Relaxed crystal structures

LaZnAl (C2/m), relaxed in r2SCAN:
{"group": "C2/m", "cell": {"a": 10.734, "b": 4.664, "c": 7.688, "beta": 133.99}, "sites": [["La", "4i", 0.2472, 0, 0.2055], ["Zn", "4i", 0.4377, 0, 0.774], ["Al", "4i", 0.0607, 0, 0.3984]]}

LaCdAl (C2/m), relaxed in r2SCAN:
{"group": "C2/m", "cell": {"a": 11.161, "b": 4.842, "c": 7.859, "beta": 133.37}, "sites": [["La", "4i", 0.0361, 0, 0.2877], ["Cd", "4i", 0.3303, 0, 0.2699], ["Al", "4i", 0.3441, 0, 0.8925]]}

ScZnAl (Immm), relaxed in r2SCAN:
{"group": "Immm", "cell": {"a": 4.354, "b": 6.43, "c": 7.596}, "sites": [["Sc", "4g", 0, 0.2516, 0], ["Zn", "4i", 0, 0, 0.3359], ["Al", "4j", 0.5, 0, 0.1697]]}

LaCdTl (P63/mmc), relaxed in r2SCAN:
{"group": "P6_3/mmc", "cell": {"a": 5.012, "c": 7.811}, "sites": [["La", "2a", 0, 0, 0], ["Cd", "2c", "1/3", "2/3", 0.25], ["Tl", "2d", "1/3", "2/3", 0.75]]}

CeCdIn (P-3m1), relaxed in r2SCAN:
{"group": "P-3m1", "cell": {"a": 4.931, "c": 7.849}, "sites": [["Ce", "2c", 0, 0, 0.237], ["Cd", "2d", "1/3", "2/3", 0.028], ["In", "2d", "1/3", "2/3", 0.4475]]}

CeCdTl (P63/mmc), relaxed in r2SCAN:
{"group": "P6_3/mmc", "cell": {"a": 5.023, "c": 7.497}, "sites": [["Ce", "2a", 0, 0, 0], ["Cd", "2c", "1/3", "2/3", 0.25], ["Tl", "2d", "1/3", "2/3", 0.75]]}

LaZnAl (P63mc), relaxed in r2SCAN:
{"group": "P6_3mc", "cell": {"a": 4.614, "c": 7.785}, "sites": [["La", "2a", 0, 0, 0], ["Zn", "2b", "1/3", "2/3", 0.2124], ["Al", "2b", "1/3", "2/3", 0.7752]]}
